Relaxed surfaces of PdV2O6 (C2/c)

Miller indices refer to the conventional cell with roughly a = 10.3 Å, b = 8.6 Å, c = 6.1 Å, beta = 94.5°. A slab's termination, or an adsorbate's site, needn't be the most stable one. Unless it was free, the lattice is the bulk crystal's, which may come from another functional.

A (021) slab (36 O, 6 Pd and 12 V atoms), relaxed in HSE06+D4 with the first 38 atoms held:
54
Lattice="8.4461 0 0 3.2205 8.6618 0 0 0 25.7195" pbc="T T F"
O 4.776 0.756 6.957
O 9.429 6.831 6.974
O 2.553 4.386 7.127
O 4.97 5.648 7.083
O 6.283 3.18 7.232
Pd 4.433 3.792 7.18
V 8.447 8.131 7.801
V 9.924 5.42 7.912
O 8.353 1.758 8.143
O 6.998 7.207 8.294
O 4.346 7.977 8.304
O 8.451 4.542 8.356
V 5.357 6.648 8.392
V 7.418 3.101 8.452
O 6.066 0.009 9.172
O 10.599 6.06 9.299
Pd 1.209 0.96 9.381
O 5.141 5.745 9.891
O 6.573 2.961 10.009
O 1.212 2.646 10.411
Pd 10.535 7.731 10.389
O 2.532 0.082 10.54
V 4.303 5.592 11.446
O 7.347 0.705 11.51
V 6.324 2.017 11.495
O 3.286 4.144 11.521
O 7.772 7.301 11.538
O 4.653 1.458 11.699
V 1.615 3.584 11.724
O 9.038 4.896 11.71
O 3.387 6.962 11.681
V 3.636 0.009 11.774
O 5.407 5.519 12.68
O 6.727 2.956 12.809
Pd 9.071 6.532 12.83
O 1.366 2.641 13.21
O 6.018 8.518 13.329
Pd 6.73 4.641 13.839
O 9.033 8.219 13.898
O 10.325 5.619 14.05
O 7.942 1.076 14.841
V 8.978 2.499 14.759
V 5.797 7.616 14.816
O 6.794 6.304 14.898
O 4.167 7.074 14.906
O 8.058 3.828 15.056
V 6.472 0.201 15.265
V 2.708 6.174 15.399
O 1.675 2.412 15.947
O 5.394 1.213 16.035
Pd 3.52 1.795 16.001
O 6.179 8.609 16.105
O 10.179 7.478 16.21
O 3.136 4.93 16.274

A (021) slab with H added as an adsorbate (1 H, 36 O, 6 Pd and 12 V atoms, net moment 1 μB), relaxed in HSE06+D4 with the first 38 atoms held:
55
Lattice="8.4461 0 0 3.2205 8.6618 0 0 0 25.7195" pbc="T T F"
O 4.776 0.756 6.957
O 9.429 6.831 6.974
O 2.553 4.386 7.127
O 4.97 5.648 7.083
O 6.283 3.18 7.232
Pd 4.433 3.792 7.18
V 8.447 8.131 7.801
V 9.924 5.42 7.912
O 8.353 1.758 8.143
O 6.998 7.207 8.294
O 4.346 7.977 8.304
O 8.451 4.542 8.356
V 5.357 6.648 8.392
V 7.418 3.101 8.452
O 6.066 0.009 9.172
O 10.599 6.06 9.299
Pd 1.209 0.96 9.381
O 5.141 5.745 9.891
O 6.573 2.961 10.009
O 1.212 2.646 10.411
Pd 10.535 7.731 10.389
O 2.532 0.082 10.54
V 4.303 5.592 11.446
O 7.347 0.705 11.51
V 6.324 2.017 11.495
O 3.286 4.144 11.521
O 7.772 7.301 11.538
O 4.653 1.458 11.699
V 1.615 3.584 11.724
O 9.038 4.896 11.71
O 3.387 6.962 11.681
V 3.636 0.009 11.774
O 5.407 5.519 12.68
O 6.727 2.956 12.809
Pd 9.071 6.532 12.83
O 1.366 2.641 13.21
O 6.018 8.518 13.329
Pd 6.73 4.641 13.839
O 9.076 8.237 13.859
O 10.299 5.697 14.164
O 8.138 1.009 14.843
V 9.045 2.519 14.788
V 5.787 7.549 14.813
O 6.871 6.292 14.907
O 8.051 3.801 15.04
O 4.156 6.817 15.033
V 6.593 0.234 15.193
V 2.652 6.17 15.509
O 5.61 1.263 15.958
Pd 3.668 1.842 15.976
O 1.753 2.598 15.965
O 6.098 8.499 16.06
O 10.225 7.488 16.221
H 2.302 4.04 16.501
O 2.814 4.881 16.63
